Relaxed point defects in TaKW5S12 (Pm)

Each is one defect in a periodic cell, named by the atoms that it adds and removes. Nearby atoms may have rearranged, and its site needn't be the most stable one. Unless it was free, the lattice is the bulk crystal's, which may come from another functional.

K in place of one W atom (K4S36Ta3W14, charge -2, atomic moments summing to 0.8 μB), loosely relaxed in r2SCAN+rVV10:
57
Lattice="6.3993 -8.1496 0 7.9986 0 -8.3076 4.7999 8.1496 8.3077" pbc="T T T"
S 14.496 -6.63 -6.484
S 8.098 -1.513 -6.483
S 11.221 -1.613 -6.115
W 6.459 0.004 -5.59
W 9.658 0.004 -5.373
S 6.487 -1.558 -3.788
S 6.489 1.568 -3.789
S 9.609 -6.617 -3.705
S 9.618 -1.576 -3.588
S 9.62 1.582 -3.588
S 12.814 -1.584 -3.541
S 12.815 1.588 -3.54
W 4.917 0.007 -2.908
W 8.047 0.004 -2.78
W 11.211 0.002 -2.69
W 14.396 0.001 -2.73
S 7.777 -6.509 -1.174
S 5.034 -1.662 -1.163
S 5.037 1.679 -1.163
S 8.1 -1.569 -0.951
S 17.473 -1.571 -0.992
S 8.103 1.577 -0.95
S 11.181 -1.577 -0.88
S 14.42 -1.57 -0.905
S 11.181 1.58 -0.88
S 14.421 1.574 -0.905
Ta 6.469 0.004 -0.116
K 6.397 -4.08 0.017
K 3.222 0.007 -0.016
W 9.617 0.002 0.031
Ta 12.8 0.003 0.036
W 15.971 0.002 0.021
K 12.799 4.097 0.017
K 6.428 4.063 0.061
S 9.541 -1.564 1.844
S 9.54 1.569 1.845
S 16.024 1.564 1.848
S 12.788 -1.556 1.915
S 6.312 -1.513 1.856
S 6.313 1.516 1.86
S 12.787 1.566 1.913
S 9.624 6.592 1.85
S 3.224 1.622 2.195
W 11.118 0.004 2.748
W 7.954 0.001 2.762
W 14.428 0.005 2.774
W 4.765 0.003 2.984
S 11.094 -1.568 4.531
S 11.093 1.573 4.532
S 7.946 -1.568 4.584
S 7.947 1.57 4.585
S 8.012 6.627 4.602
W 12.684 0.003 5.38
W 9.518 0.001 5.471
S 6.182 6.514 7.135
S 9.474 1.573 7.315
Ta 11.119 0.003 8.163

K in place of one W atom (K4S36Ta3W14, charge -4, atomic moments summing to 0.7 μB), relaxed in r2SCAN+rVV10:
57
Lattice="6.3993 -8.1496 0 7.9986 0 -8.3076 4.7999 8.1496 8.3077" pbc="T T T"
S 10.91 -1.645 -6.671
S 14.277 -6.579 -6.466
S 7.88 -1.583 -6.468
W 9.482 -0.004 -5.657
W 6.338 -0.007 -5.533
S 9.69 -1.516 -3.774
S 9.684 1.512 -3.778
S 9.6 -6.595 -3.695
S 6.408 -1.56 -3.686
S 6.405 1.546 -3.686
S 12.828 -1.652 -3.373
S 12.826 1.668 -3.366
W 8.072 -0.005 -2.855
W 4.792 -0.009 -2.784
W 11.233 0.004 -2.653
W 14.419 0.008 -2.642
S 7.937 -6.579 -1.057
S 8.11 -1.558 -1.028
S 17.523 -1.573 -0.975
S 8.11 1.557 -1.036
S 11.182 -1.577 -0.866
S 14.457 -1.576 -0.851
S 4.77 -1.535 -0.927
S 4.762 1.519 -0.932
S 11.184 1.588 -0.866
S 14.46 1.584 -0.845
K 12.814 -4.105 -0.171
W 3.053 -0.006 -0.112
Ta 6.509 0.002 -0.066
K 6.463 -4.062 -0.016
W 9.654 0.005 0.026
Ta 12.817 0.003 0.05
K 12.837 4.081 -0.045
W 15.989 0 0.056
S 2.901 1.64 1.629
S 6.662 -1.641 1.734
S 6.666 1.671 1.72
S 9.678 -1.577 1.833
S 9.686 1.591 1.831
S 12.817 -1.581 1.913
S 12.823 1.577 1.922
S 15.979 1.565 1.876
S 9.579 6.575 1.869
W 8.138 0.013 2.709
K 4.772 0.016 2.777
W 11.209 0.002 2.763
W 14.414 -0.007 2.796
S 11.151 -1.564 4.586
S 7.957 -1.513 4.575
S 7.96 1.531 4.58
S 11.158 1.566 4.589
S 7.996 6.58 4.611
W 9.559 0.004 5.494
W 12.753 -0.004 5.458
S 6.336 6.569 7.25
S 9.529 1.574 7.339
Ta 11.135 -0.004 8.253

K in place of one S atom (K4S35Ta3W15, charge -3), relaxed in r2SCAN+rVV10:
57
Lattice="6.3993 -8.1496 0 7.9986 0 -8.3076 4.7999 8.1496 8.3077" pbc="T T T"
Ta 14.39 -8.137 -8.287
S 11.233 -1.688 -6.497
S 14.422 -6.624 -6.355
S 8.003 -1.5 -6.349
W 9.797 -0.015 -5.559
W 6.285 0.018 -5.515
S 9.59 -6.582 -3.714
S 9.54 -1.559 -3.709
S 12.788 -1.605 -3.699
S 6.373 -1.528 -3.671
S 6.377 1.582 -3.68
S 9.639 1.579 -3.717
W 14.457 -0.092 -2.888
W 11.182 -0.043 -2.875
W 4.786 0.025 -2.779
W 7.962 0.02 -2.779
S 14.391 1.533 -1.076
S 11.198 1.565 -1.053
S 11.147 -1.58 -0.989
S 14.435 -1.588 -0.978
S 8.021 -6.576 -0.926
S 17.58 -1.561 -0.933
S 4.761 -1.53 -0.917
S 8.002 -1.536 -0.939
S 4.753 1.581 -0.918
S 8.026 1.575 -0.932
Ta 12.788 -0.02 -0.085
K 12.796 -4.086 -0.025
Ta 6.387 0.023 0.04
W 9.607 0.006 -0.02
W 15.978 -0.003 -0.008
K 6.383 -4.064 0.133
W 3.194 0.024 0.089
K 12.851 4.096 0.234
S 9.615 -1.565 1.811
S 12.795 1.525 1.847
S 9.619 1.556 1.826
S 15.951 1.594 1.801
S 9.579 6.574 1.823
S 12.802 -1.56 1.858
S 6.384 -1.54 1.935
S 3.241 1.702 1.886
S 6.348 1.536 2.009
W 4.633 -0.044 2.813
W 8.068 -0.013 2.811
W 11.186 -0.011 2.758
W 14.418 -0.003 2.753
K 4.749 3.15 4.418
S 8.068 -1.609 4.587
S 11.211 -1.548 4.623
S 11.196 1.55 4.603
S 7.974 1.566 4.593
S 8.003 6.603 4.615
W 9.595 -0.001 5.517
W 12.811 0.012 5.522
S 9.56 1.564 7.364
S 6.429 6.609 7.384

Ta in place of one K atom (K2S36Ta4W15, charge +2, atomic moments summing to 1.4 μB), loosely relaxed in r2SCAN+rVV10:
57
Lattice="6.3993 -8.1496 0 7.9986 0 -8.3076 4.7999 8.1496 8.3077" pbc="T T T"
S 11.182 -1.557 -6.475
S 14.404 -6.504 -6.404
S 7.98 -1.505 -6.425
W 9.63 0.029 -5.547
W 6.358 0.061 -5.54
S 9.613 -6.55 -3.703
S 9.602 -1.568 -3.738
S 12.811 -1.572 -3.689
S 6.362 -1.539 -3.73
S 9.605 1.545 -3.681
S 12.787 1.537 -3.705
S 6.393 1.562 -3.659
W 4.777 0.009 -2.784
W 7.996 -0.032 -2.81
W 11.196 -0.023 -2.797
W 14.41 0.01 -2.806
S 8.047 -6.507 -0.952
S 8.002 -1.633 -0.969
S 11.181 -1.593 -0.959
S 17.555 -1.482 -0.953
S 8.032 1.507 -0.96
S 11.135 1.534 -0.96
S 14.4 1.59 -0.975
S 4.745 -1.587 -0.949
S 14.461 -1.518 -0.942
S 4.792 1.554 -0.936
Ta 6.398 -8.122 -0.007
Ta 6.432 -5.037 0.011
W 9.591 -0.055 -0.006
W 3.198 0.023 0.021
Ta 6.397 -0.045 -0.017
Ta 12.788 0.008 -0.017
W 16.001 0.083 0.02
K 6.483 4.071 0.024
K 12.725 4.096 -0.041
S 9.573 1.529 1.805
S 9.592 6.652 1.832
S 6.397 -1.625 1.865
S 9.613 -1.584 1.85
S 12.805 -1.532 1.895
S 6.401 1.513 1.874
S 3.238 1.566 1.862
S 12.778 1.582 1.869
S 15.975 1.627 1.862
W 4.791 -0.031 2.772
W 8.014 -0.035 2.759
W 11.174 0.018 2.766
W 14.405 0.048 2.773
S 8.027 -1.543 4.622
S 11.189 -1.514 4.622
S 7.982 1.57 4.554
S 11.187 1.615 4.567
S 7.972 6.632 4.595
W 9.607 0.068 5.501
W 12.78 0.065 5.493
S 6.416 6.642 7.338
S 9.575 1.669 7.355

Ta in place of one K atom (K2S36Ta4W15, charge +4), relaxed in r2SCAN+rVV10:
57
Lattice="6.3993 -8.1496 0 7.9986 0 -8.3076 4.7999 8.1496 8.3077" pbc="T T T"
S 11.182 -1.558 -6.476
S 14.405 -6.459 -6.408
S 7.974 -1.502 -6.426
W 9.625 0.024 -5.543
W 6.364 0.068 -5.54
S 9.611 -6.536 -3.702
S 9.606 -1.59 -3.749
S 12.823 -1.578 -3.681
S 6.341 -1.541 -3.735
S 9.605 1.538 -3.684
S 12.8 1.529 -3.696
S 6.385 1.553 -3.646
W 8.006 -0.053 -2.828
W 4.75 0.005 -2.781
W 11.193 -0.032 -2.805
W 14.44 0.005 -2.814
S 8.001 -1.646 -0.977
S 11.187 -1.595 -0.962
S 17.556 -1.47 -0.952
S 8.034 1.483 -0.98
S 11.128 1.517 -0.966
S 14.399 1.587 -0.986
S 8.033 -6.456 -0.939
S 4.733 -1.589 -0.941
S 14.47 -1.509 -0.935
S 4.795 1.546 -0.932
K 12.705 4.094 -0.058
Ta 6.397 -8.126 -0.002
Ta 6.426 -5.083 0.024
Ta 6.4 -0.058 -0.009
W 9.59 -0.069 -0.011
W 3.184 0.033 0.014
Ta 12.791 0.012 -0.007
W 16.006 0.1 0.009
K 6.512 4.067 0.029
S 9.569 1.525 1.794
S 9.592 6.665 1.829
S 6.397 -1.632 1.869
S 9.62 -1.592 1.852
S 12.805 -1.526 1.899
S 6.402 1.498 1.873
S 3.239 1.557 1.874
S 12.774 1.586 1.869
S 15.974 1.63 1.866
W 4.789 -0.04 2.781
W 8.024 -0.042 2.757
W 11.169 0.022 2.77
W 14.403 0.057 2.773
S 7.988 1.579 4.54
S 8.046 -1.553 4.624
S 11.19 -1.504 4.629
S 11.184 1.619 4.564
S 7.954 6.635 4.596
W 9.601 0.08 5.508
W 12.78 0.082 5.503
S 6.407 6.65 7.337
S 9.592 1.719 7.358

Ta in place of one K atom (K2S36Ta4W15, charge -2), loosely relaxed in r2SCAN+rVV10:
57
Lattice="6.3993 -8.1496 0 7.9986 0 -8.3076 4.7999 8.1496 8.3077" pbc="T T T"
S 11.203 -1.593 -6.464
S 7.984 -1.435 -6.497
S 14.404 -6.225 -6.327
W 6.317 0.017 -5.578
W 9.671 -0.004 -5.583
S 9.59 -6.596 -3.702
S 6.374 -1.56 -3.727
S 9.594 -1.575 -3.741
S 12.807 -1.583 -3.697
S 6.378 1.53 -3.693
S 9.61 1.52 -3.715
S 12.795 1.521 -3.701
W 4.773 -0.022 -2.783
W 7.993 -0.036 -2.817
W 11.196 -0.037 -2.797
W 14.421 -0.018 -2.807
S 8.108 -6.264 -0.989
S 8.007 -1.629 -0.972
S 11.172 -1.603 -0.961
S 14.464 -1.559 -0.95
S 8.022 1.507 -0.964
S 11.152 1.53 -0.958
S 14.425 1.543 -0.953
S 4.743 -1.61 -0.949
S 17.626 -1.43 -0.905
S 4.768 1.523 -0.927
Ta 6.394 -7.908 0.004
Ta 6.398 -5.1 -0.002
Ta 6.393 -0.058 -0.016
W 9.591 -0.053 -0.011
Ta 12.794 -0.021 -0.017
K 6.411 4.052 -0.015
K 12.82 4.103 -0.011
W 3.193 -0.012 0.083
W 16.006 0.021 0.09
S 9.609 -1.591 1.84
S 9.579 1.517 1.819
S 9.58 6.588 1.849
S 6.396 -1.632 1.864
S 12.802 -1.562 1.888
S 6.405 1.512 1.874
S 3.225 1.591 1.852
S 12.783 1.556 1.871
S 15.985 1.633 1.852
W 8.012 -0.052 2.76
W 4.786 -0.034 2.764
W 11.178 -0.004 2.774
W 14.417 0.014 2.768
S 8.021 -1.575 4.618
S 11.191 -1.566 4.6
S 8.014 1.53 4.575
S 11.181 1.608 4.589
S 7.975 6.604 4.604
W 9.651 0.004 5.484
W 12.734 0.018 5.476
S 9.484 1.915 7.314
S 6.353 6.718 7.386

Ta in place of one K atom (K2S36Ta4W15, charge -4, atomic moments summing to 1.2 μB), relaxed in r2SCAN+rVV10:
57
Lattice="6.3993 -8.1496 0 7.9986 0 -8.3076 4.7999 8.1496 8.3077" pbc="T T T"
S 11.217 -1.603 -6.461
S 7.998 -1.46 -6.496
S 14.414 -6.235 -6.36
W 6.32 0.008 -5.615
W 9.68 -0.01 -5.59
S 9.585 -6.603 -3.705
S 9.59 -1.574 -3.74
S 12.807 -1.583 -3.7
S 6.382 -1.549 -3.731
S 6.38 1.517 -3.711
S 9.605 1.523 -3.725
S 12.794 1.531 -3.704
W 4.771 -0.018 -2.778
W 8 -0.024 -2.805
W 11.195 -0.032 -2.803
W 14.417 -0.014 -2.814
S 8.083 -6.268 -0.971
S 4.75 -1.608 -0.952
S 7.997 -1.632 -0.965
S 11.166 -1.596 -0.961
S 14.46 -1.563 -0.955
S 8.015 1.529 -0.959
S 11.154 1.533 -0.958
S 14.431 1.536 -0.95
S 17.611 -1.469 -0.905
S 4.761 1.535 -0.929
Ta 6.377 -7.944 -0.007
Ta 6.391 -5.037 -0.008
K 12.783 -4.086 -0.012
Ta 6.388 -0.052 -0.014
W 9.577 -0.044 -0.015
Ta 12.795 -0.021 -0.011
K 12.851 4.093 -0.009
W 3.197 -0.017 0.088
W 16.012 0.01 0.107
S 9.602 -1.591 1.836
S 9.581 1.524 1.819
S 3.225 1.597 1.848
S 6.396 -1.633 1.856
S 12.796 -1.564 1.893
S 6.403 1.532 1.875
S 12.783 1.554 1.877
S 15.991 1.65 1.851
S 9.583 6.556 1.856
W 8.005 -0.044 2.748
W 4.795 -0.027 2.764
W 11.174 -0.005 2.785
W 14.429 0.008 2.752
S 8.024 -1.567 4.616
S 11.19 -1.571 4.605
S 8.018 1.529 4.58
S 11.184 1.611 4.602
S 7.973 6.608 4.605
W 9.657 0.004 5.508
W 12.727 0.013 5.494
S 9.499 1.923 7.328
S 6.364 6.697 7.395

Ta in place of one K atom (K2S36Ta4W15, charge +1, atomic moments summing to 2.1 μB), loosely relaxed in r2SCAN+rVV10:
57
Lattice="6.3993 -8.1496 0 7.9986 0 -8.3076 4.7999 8.1496 8.3077" pbc="T T T"
S 11.179 -1.56 -6.477
S 7.981 -1.484 -6.454
S 14.403 -6.468 -6.372
W 9.632 0.028 -5.553
W 6.356 0.056 -5.548
S 9.606 -6.56 -3.705
S 9.598 -1.57 -3.744
S 12.811 -1.58 -3.69
S 6.364 -1.542 -3.734
S 9.606 1.54 -3.685
S 12.79 1.529 -3.706
S 6.39 1.556 -3.665
W 4.775 0.002 -2.785
W 7.995 -0.034 -2.811
W 11.195 -0.03 -2.799
W 14.413 0.001 -2.805
S 8.076 -6.458 -0.969
S 8.001 -1.637 -0.97
S 11.18 -1.598 -0.961
S 8.029 1.503 -0.959
S 11.14 1.527 -0.959
S 14.404 1.58 -0.972
S 4.739 -1.592 -0.948
S 14.468 -1.53 -0.941
S 17.584 -1.466 -0.936
S 4.788 1.549 -0.937
Ta 6.397 -8.056 -0.007
Ta 6.428 -4.972 0.021
Ta 6.394 -0.052 -0.016
W 9.591 -0.06 -0.007
W 3.195 0.021 0.027
Ta 12.792 -0.003 -0.016
W 16.005 0.073 0.025
K 6.466 4.064 0.015
K 12.747 4.094 -0.03
S 9.613 -1.592 1.847
S 9.575 1.521 1.808
S 9.595 6.644 1.832
S 6.397 -1.633 1.864
S 12.806 -1.544 1.893
S 6.402 1.507 1.876
S 3.239 1.568 1.862
S 12.778 1.571 1.87
S 15.973 1.625 1.859
W 4.791 -0.038 2.771
W 8.015 -0.044 2.76
W 11.175 0.007 2.765
W 14.406 0.037 2.774
S 8.032 -1.553 4.626
S 11.189 -1.521 4.623
S 7.988 1.559 4.558
S 11.184 1.61 4.566
S 7.967 6.625 4.601
W 9.614 0.058 5.504
W 12.771 0.058 5.495
S 9.535 1.722 7.332
S 6.392 6.665 7.355

Ta in place of one K atom (K2S36Ta4W15, charge -1, atomic moments summing to 2 μB), loosely relaxed in r2SCAN+rVV10:
57
Lattice="6.3993 -8.1496 0 7.9986 0 -8.3076 4.7999 8.1496 8.3077" pbc="T T T"
S 11.188 -1.568 -6.485
S 7.987 -1.482 -6.466
S 14.451 -6.416 -6.364
W 6.362 0.045 -5.569
W 9.636 0.02 -5.557
S 9.59 -6.574 -3.696
S 9.594 -1.57 -3.736
S 12.805 -1.578 -3.7
S 6.372 -1.539 -3.738
S 9.611 1.541 -3.694
S 12.791 1.531 -3.711
S 6.393 1.557 -3.684
W 4.781 0.001 -2.79
W 7.997 -0.023 -2.812
W 11.195 -0.028 -2.799
W 14.412 -0.005 -2.809
S 4.757 -1.594 -0.963
S 8.003 -1.621 -0.968
S 11.173 -1.593 -0.96
S 8.027 1.518 -0.959
S 11.148 1.535 -0.959
S 14.401 1.568 -0.971
S 8.058 -6.426 -0.916
S 14.461 -1.54 -0.946
S 17.589 -1.475 -0.924
S 4.786 1.556 -0.946
Ta 6.397 -8.028 -0.007
W 3.206 0.015 0.015
Ta 6.392 -0.042 -0.015
W 9.591 -0.046 -0.007
Ta 12.79 -0.008 -0.013
W 16.003 0.059 0.033
K 6.426 4.067 0
K 12.798 4.095 -0.007
Ta 6.368 -5.027 0.053
S 9.606 -1.585 1.843
S 9.582 1.527 1.818
S 3.228 1.57 1.843
S 9.599 6.632 1.832
S 6.396 -1.617 1.865
S 12.806 -1.552 1.895
S 6.399 1.526 1.875
S 12.782 1.564 1.877
S 15.982 1.626 1.853
W 4.789 -0.032 2.761
W 8.009 -0.035 2.757
W 11.177 0 2.772
W 14.415 0.027 2.773
S 8.024 -1.561 4.614
S 11.189 -1.543 4.616
S 8 1.546 4.569
S 11.189 1.597 4.591
S 7.977 6.615 4.599
W 9.624 0.024 5.506
W 12.766 0.024 5.504
S 9.49 1.787 7.311
S 6.39 6.662 7.366

Ta in place of one K atom (K2S36Ta4W15, charge -3, atomic moments summing to 1.9 μB), loosely relaxed in r2SCAN+rVV10:
57
Lattice="6.3993 -8.1496 0 7.9986 0 -8.3076 4.7999 8.1496 8.3077" pbc="T T T"
S 11.219 -1.609 -6.467
S 7.995 -1.48 -6.469
S 14.402 -6.362 -6.374
W 9.673 -0.018 -5.584
W 6.38 0.057 -5.551
S 9.579 -6.596 -3.702
S 9.593 -1.571 -3.729
S 12.804 -1.575 -3.702
S 6.377 -1.538 -3.721
S 9.609 1.527 -3.727
S 12.791 1.531 -3.71
S 6.381 1.559 -3.668
W 4.771 -0.003 -2.776
W 7.993 -0.017 -2.806
W 11.194 -0.025 -2.799
W 14.414 -0.009 -2.809
S 4.756 -1.601 -0.955
S 8.004 -1.617 -0.964
S 11.17 -1.585 -0.957
S 14.452 -1.548 -0.954
S 8.02 1.531 -0.956
S 11.149 1.544 -0.961
S 14.405 1.575 -0.978
S 8.065 -6.286 -0.949
S 17.601 -1.483 -0.924
S 4.755 1.538 -0.919
Ta 6.393 -8.007 -0.006
Ta 6.359 -5.035 0.025
K 12.784 -4.086 -0.01
Ta 6.389 -0.045 -0.012
W 9.585 -0.036 -0.01
Ta 12.794 -0.002 -0.014
W 16.003 0.058 0.015
K 12.816 4.103 0.004
W 3.192 -0.02 0.084
S 9.605 -1.583 1.838
S 9.582 1.527 1.827
S 3.216 1.593 1.845
S 16.002 1.625 1.843
S 9.622 6.621 1.831
S 6.394 -1.623 1.857
S 12.81 -1.554 1.885
S 6.401 1.535 1.877
S 12.788 1.566 1.88
W 4.789 -0.025 2.758
W 8.002 -0.039 2.755
W 11.183 -0.002 2.777
W 14.428 0.017 2.751
S 8.017 -1.573 4.608
S 11.195 -1.579 4.591
S 8.021 1.532 4.582
S 11.18 1.602 4.603
S 7.987 6.611 4.593
W 9.649 -0.012 5.494
W 12.727 0.003 5.484
S 9.505 1.797 7.353
S 6.386 6.666 7.372

Ta in place of one S atom (K3S35Ta4W15, charge +3), loosely relaxed in r2SCAN+rVV10:
57
Lattice="6.3993 -8.1496 0 7.9986 0 -8.3076 4.7999 8.1496 8.3077" pbc="T T T"
S 11.119 -1.614 -6.503
S 14.413 -6.571 -6.402
S 7.968 -1.507 -6.391
W 9.632 0.003 -5.508
W 6.364 0.059 -5.523
S 9.592 -6.537 -3.699
S 12.778 -1.709 -3.689
S 6.396 -1.486 -3.68
S 9.592 -1.533 -3.666
S 6.39 1.622 -3.691
S 9.674 1.592 -3.716
W 11.272 -0.006 -2.877
W 14.435 -0.209 -2.782
W 4.788 0.06 -2.78
W 8.012 0.071 -2.786
S 14.352 1.54 -1.053
S 8.006 -1.483 -0.95
S 11.127 -1.508 -0.98
S 11.214 1.577 -1.017
S 8.023 -6.574 -0.944
S 17.558 -1.568 -0.938
S 4.779 -1.513 -0.944
S 4.737 1.604 -0.925
S 8.018 1.636 -0.934
S 14.412 -1.629 -0.846
K 6.408 -4.057 -0.039
K 12.691 -4.039 -0.018
W 3.19 0.015 0.031
Ta 12.789 -0.003 -0.003
W 15.989 0.014 -0.022
Ta 6.381 0.057 0.01
W 9.58 0.069 0.012
K 12.814 4.107 0.175
S 9.601 -1.521 1.812
S 15.969 1.591 1.816
S 6.41 -1.549 1.88
S 12.779 -1.527 1.925
S 3.204 1.544 1.894
S 9.588 1.612 1.855
S 12.775 1.566 1.896
S 9.594 6.641 1.858
S 6.31 1.635 2.062
W 4.711 -0.119 2.815
W 8.024 0.007 2.771
W 11.147 0.033 2.793
W 14.406 0.037 2.796
Ta 5.445 1.82 4.427
S 8.073 -1.639 4.536
S 11.194 -1.534 4.63
S 7.946 1.572 4.602
S 11.161 1.573 4.64
S 8.016 6.628 4.618
W 9.568 -0.011 5.542
W 12.806 0.034 5.505
S 6.42 6.619 7.343
S 9.546 1.586 7.356
Ta 11.173 0.025 8.302

Ta in place of one S atom (K3S35Ta4W15, charge -3), loosely relaxed in r2SCAN+rVV10:
57
Lattice="6.3993 -8.1496 0 7.9986 0 -8.3076 4.7999 8.1496 8.3077" pbc="T T T"
S 11.026 -1.698 -6.549
S 14.367 -6.576 -6.422
S 7.946 -1.547 -6.404
W 9.594 0.001 -5.588
W 6.366 0.027 -5.497
S 9.69 1.603 -3.754
S 9.59 -6.568 -3.681
S 6.427 -1.512 -3.654
S 9.66 -1.494 -3.703
S 12.873 -1.471 -3.716
S 6.402 1.595 -3.671
W 4.794 0.026 -2.773
W 8.043 0.061 -2.808
W 11.297 0.08 -2.829
W 14.498 -0.095 -2.512
S 7.988 -6.59 -0.964
S 17.53 -1.557 -0.954
S 8.047 -1.486 -0.958
S 11.164 -1.495 -0.969
S 11.235 1.612 -0.978
S 4.785 -1.546 -0.945
S 4.73 1.573 -0.937
S 8.036 1.622 -0.949
S 14.431 1.599 -0.845
S 14.418 -1.712 -0.742
K 6.435 -4.029 0.04
W 3.145 -0.018 -0.008
Ta 6.396 0.041 0.014
Ta 12.823 -0.001 0.029
Ta 19.154 0.003 -0.007
K 12.621 -4.059 0.085
W 15.955 -0.009 0.089
W 9.618 0.071 0.064
K 12.752 4.095 0.073
S 9.65 -1.625 1.779
S 3.113 1.585 1.777
S 9.666 1.757 1.798
S 6.448 -1.509 1.894
S 12.758 -1.519 1.948
S 12.787 1.568 1.924
S 15.989 1.583 1.887
S 9.6 6.595 1.918
S 6.348 1.581 1.971
W 4.593 -0.078 2.584
W 8.206 0.049 2.658
W 14.42 0.017 2.816
W 11.094 0.051 2.754
Ta 5.376 1.58 4.315
S 8.011 -1.522 4.537
S 11.153 -1.533 4.604
S 7.912 1.553 4.592
S 11.162 1.605 4.622
S 7.994 6.609 4.631
W 9.566 0.026 5.507
W 12.77 0.022 5.494
S 6.376 6.594 7.314
S 9.526 1.568 7.388

Ta in place of one S atom (K3S35Ta4W15, charge +2, atomic moments summing to 0.8 μB), loosely relaxed in r2SCAN+rVV10:
57
Lattice="6.3993 -8.1496 0 7.9986 0 -8.3076 4.7999 8.1496 8.3077" pbc="T T T"
S 11.109 -1.612 -6.489
S 14.402 -6.562 -6.408
S 7.965 -1.509 -6.392
W 9.615 0.012 -5.513
W 6.366 0.06 -5.519
S 9.591 -6.545 -3.697
S 12.776 -1.688 -3.694
S 6.401 -1.486 -3.677
S 9.6 -1.52 -3.675
S 6.39 1.622 -3.687
S 9.675 1.601 -3.717
W 11.271 0.013 -2.858
W 14.434 -0.198 -2.78
W 4.791 0.056 -2.778
W 8.014 0.074 -2.789
S 8.012 -1.48 -0.955
S 11.135 -1.51 -0.978
S 14.354 1.532 -1.044
S 11.218 1.591 -1.005
S 8.027 -6.575 -0.938
S 17.556 -1.56 -0.936
S 4.778 -1.518 -0.944
S 4.738 1.6 -0.925
S 8.017 1.631 -0.933
S 14.41 -1.628 -0.847
K 6.41 -4.059 -0.057
K 12.693 -4.04 -0.032
W 3.194 0.012 0.031
Ta 12.782 -0.003 0.003
W 15.981 0.012 -0.007
Ta 6.377 0.051 0.016
W 9.589 0.068 0.003
K 12.821 4.108 0.167
S 9.601 -1.515 1.811
S 15.971 1.592 1.823
S 6.424 -1.567 1.869
S 12.781 -1.532 1.926
S 3.21 1.54 1.9
S 9.586 1.6 1.857
S 12.778 1.568 1.901
S 9.598 6.637 1.864
S 6.324 1.635 2.044
W 4.738 -0.125 2.785
W 8.012 0.003 2.776
W 11.156 0.031 2.794
W 14.407 0.034 2.791
Ta 5.402 1.802 4.405
S 8.07 -1.636 4.545
S 11.192 -1.534 4.631
S 7.934 1.57 4.607
S 11.163 1.573 4.639
S 8.013 6.63 4.62
W 9.57 -0.006 5.538
W 12.801 0.032 5.513
S 9.541 1.581 7.36
S 6.42 6.617 7.35
Ta 11.177 0.026 8.306

Ta in place of one S atom (K3S35Ta4W15, charge -2, atomic moments summing to 0.6 μB), relaxed in r2SCAN+rVV10:
57
Lattice="6.3993 -8.1496 0 7.9986 0 -8.3076 4.7999 8.1496 8.3077" pbc="T T T"
S 11.018 -1.699 -6.542
S 14.362 -6.578 -6.421
S 7.943 -1.551 -6.403
W 9.586 0.001 -5.584
W 6.364 0.024 -5.495
S 9.69 1.597 -3.753
S 9.591 -6.568 -3.686
S 6.423 -1.515 -3.654
S 9.655 -1.496 -3.702
S 12.892 -1.447 -3.728
S 6.399 1.594 -3.673
W 4.79 0.026 -2.777
W 8.037 0.059 -2.802
W 11.293 0.072 -2.821
W 14.571 -0.104 -2.549
S 7.991 -6.585 -0.957
S 8.04 -1.484 -0.959
S 11.164 -1.502 -0.978
S 8.03 1.624 -0.951
S 11.238 1.622 -0.99
S 17.536 -1.559 -0.94
S 4.775 -1.544 -0.948
S 4.719 1.573 -0.942
S 14.435 1.574 -0.857
S 14.41 -1.69 -0.758
K 12.634 -4.058 0.027
K 6.415 -4.043 0.019
W 3.136 -0.019 -0.004
Ta 6.387 0.046 0.007
Ta 12.803 0.003 0.026
Ta 19.161 0 -0.002
W 9.616 0.072 0.004
K 12.801 4.099 0.039
W 15.956 -0.018 0.1
S 9.606 -1.509 1.811
S 3.105 1.589 1.778
S 9.622 1.648 1.829
S 6.433 -1.524 1.874
S 12.765 -1.531 1.938
S 12.795 1.578 1.918
S 15.986 1.579 1.889
S 9.597 6.588 1.926
S 6.329 1.602 1.96
W 4.599 -0.078 2.552
W 14.411 0.015 2.809
W 8.068 0.059 2.758
W 11.156 0.051 2.794
Ta 5.394 1.603 4.291
S 8.067 -1.562 4.562
S 11.173 -1.528 4.615
S 7.946 1.588 4.632
S 11.177 1.605 4.634
S 7.994 6.609 4.629
W 9.588 0.027 5.516
W 12.776 0.023 5.506
S 6.382 6.589 7.319
S 9.528 1.56 7.403

W in place of one K atom (K2S36Ta3W16, charge +1, atomic moments summing to 1.7 μB), loosely relaxed in r2SCAN+rVV10:
57
Lattice="6.3993 -8.1496 0 7.9986 0 -8.3076 4.7999 8.1496 8.3077" pbc="T T T"
S 11.194 -1.566 -6.471
S 14.434 -6.482 -6.356
S 7.978 -1.506 -6.425
W 9.645 0.013 -5.548
W 6.359 0.067 -5.538
S 9.587 -6.556 -3.694
S 9.596 -1.563 -3.722
S 12.807 -1.57 -3.689
S 6.363 -1.523 -3.719
S 9.613 1.547 -3.691
S 12.794 1.54 -3.701
S 6.383 1.576 -3.662
W 4.769 0.019 -2.778
W 7.994 -0.01 -2.805
W 11.198 -0.017 -2.793
W 14.411 0.004 -2.802
S 4.743 -1.574 -0.951
S 8.005 -1.601 -0.969
S 11.173 -1.58 -0.954
S 8.027 1.533 -0.957
S 11.144 1.547 -0.957
S 14.405 1.586 -0.971
S 8.026 -6.466 -0.942
S 14.459 -1.526 -0.939
S 17.563 -1.5 -0.94
S 4.768 1.563 -0.928
Ta 6.384 -8.122 0.002
W 6.375 -5.181 0.024
W 3.184 0.021 0.038
Ta 6.391 -0.03 -0.015
W 9.59 -0.033 -0.005
Ta 12.79 0.009 -0.013
W 16.004 0.074 0.022
K 6.433 4.076 0.009
K 12.757 4.093 -0.011
S 9.606 -1.577 1.839
S 9.576 1.536 1.818
S 9.594 6.651 1.841
S 6.394 -1.609 1.862
S 12.807 -1.536 1.894
S 6.399 1.528 1.88
S 3.229 1.571 1.862
S 12.778 1.579 1.877
S 15.976 1.625 1.858
W 4.791 -0.023 2.773
W 8.011 -0.031 2.758
W 11.174 0.011 2.768
W 14.405 0.044 2.779
S 8.015 -1.558 4.612
S 11.194 -1.541 4.609
S 7.996 1.553 4.565
S 11.18 1.6 4.58
S 7.978 6.63 4.605
W 9.62 0.028 5.495
W 12.756 0.047 5.5
S 9.533 1.694 7.294
S 6.398 6.642 7.357
